Relaxed structures: MgGa

In MgGa, one Mg atom in 12 was replaced by In or Pb. All runs used one cell of 24 atoms, in which the atoms and the lattice relaxed.

MgGa (Cmcm), relaxed in r2SCAN (VASP):
{"group": "Cmcm", "cell": {"a": 3.992, "b": 9.666, "c": 4.077}, "sites": [["Ga", "4c", 0, 0.4224, 0.25], ["Mg", "4c", 0, 0.1405, 0.25]]}

MgGa (Cmcm), relaxed in PBEsol (GPAW):
{"group": "Cmcm", "cell": {"a": 3.936, "b": 9.795, "c": 4.106}, "sites": [["Ga", "4c", 0, 0.4212, 0.25], ["Mg", "4c", 0, 0.1422, 0.25]]}

In substituting for Mg in MgGa (Cmcm), 1 in 12, relaxed in r2SCAN (VASP):
{"group": "Imm2", "cell": {"a": 8.137, "b": 12.16, "c": 9.63}, "sites": [["Ga", "2a", 0, 0, 0.2054], ["Ga", "2b", 0, 0.5, 0.6997], ["Ga", "4c", 0.2487, 0, 0.05], ["Ga", "4d", 0, 0.164, 0.7034], ["Ga", "4d", 0, 0.3305, 0.2027], ["Ga", "8e", 0.2493, 0.1689, 0.5457], ["In", "2b", 0, 0.5, 0.9835], ["Mg", "2a", 0, 0, 0.4862], ["Mg", "4c", 0.2489, 0.5, 0.2663], ["Mg", "4d", 0, 0.165, 0.9864], ["Mg", "4d", 0, 0.3344, 0.4858], ["Mg", "8e", 0.2482, 0.1679, 0.2633]]}

In substituting for Mg in MgGa (Cmcm), 1 in 12, relaxed in PBEsol (GPAW):
{"group": "Imm2", "cell": {"a": 8.156, "b": 12.071, "c": 9.746}, "sites": [["Ga", "2a", 0, 0, 0.547], ["Ga", "2b", 0, 0.5, 0.0432], ["Ga", "4c", 0.2494, 0.5, 0.201], ["Ga", "4d", 0, 0.1698, 0.0458], ["Ga", "4d", 0, 0.3374, 0.5456], ["Ga", "8e", 0.2496, 0.3315, 0.7063], ["In", "2a", 0, 0, 0.2661], ["Mg", "2b", 0, 0.5, 0.7652], ["Mg", "4c", 0.2462, 0, 0.9825], ["Mg", "4d", 0, 0.1654, 0.7649], ["Mg", "4d", 0, 0.3352, 0.2646], ["Mg", "8e", 0.2497, 0.3321, 0.9861]]}

Pb substituting for Mg in MgGa (Cmcm), 1 in 12, relaxed in r2SCAN (VASP):
{"group": "Imm2", "cell": {"a": 8.195, "b": 12.221, "c": 9.682}, "sites": [["Ga", "2a", 0, 0, 0.2068], ["Ga", "2b", 0, 0.5, 0.6899], ["Ga", "4c", 0.2469, 0, 0.0492], ["Ga", "4d", 0, 0.1635, 0.7036], ["Ga", "4d", 0, 0.3263, 0.2043], ["Ga", "8e", 0.2472, 0.1731, 0.5472], ["Mg", "2a", 0, 0, 0.4875], ["Mg", "4c", 0.2477, 0.5, 0.2656], ["Mg", "4d", 0, 0.1649, 0.9866], ["Mg", "4d", 0, 0.3345, 0.4849], ["Mg", "8e", 0.2482, 0.167, 0.264], ["Pb", "2b", 0, 0.5, 0.9827]]}

Pb substituting for Mg in MgGa (Cmcm), 1 in 12, relaxed in PBEsol (GPAW):
{"group": "Imm2", "cell": {"a": 8.177, "b": 12.189, "c": 9.792}, "sites": [["Ga", "2a", 0, 0, 0.2081], ["Ga", "2b", 0, 0.5, 0.6933], ["Ga", "4c", 0.2468, 0, 0.0468], ["Ga", "4d", 0, 0.1628, 0.705], ["Ga", "4d", 0, 0.3254, 0.2061], ["Ga", "8e", 0.2474, 0.1728, 0.5456], ["Mg", "2a", 0, 0, 0.487], ["Mg", "4c", 0.2442, 0.5, 0.2654], ["Mg", "4d", 0, 0.1647, 0.9859], ["Mg", "4d", 0, 0.3353, 0.4844], ["Mg", "8e", 0.249, 0.3341, 0.7647], ["Pb", "2b", 0, 0.5, 0.9832]]}
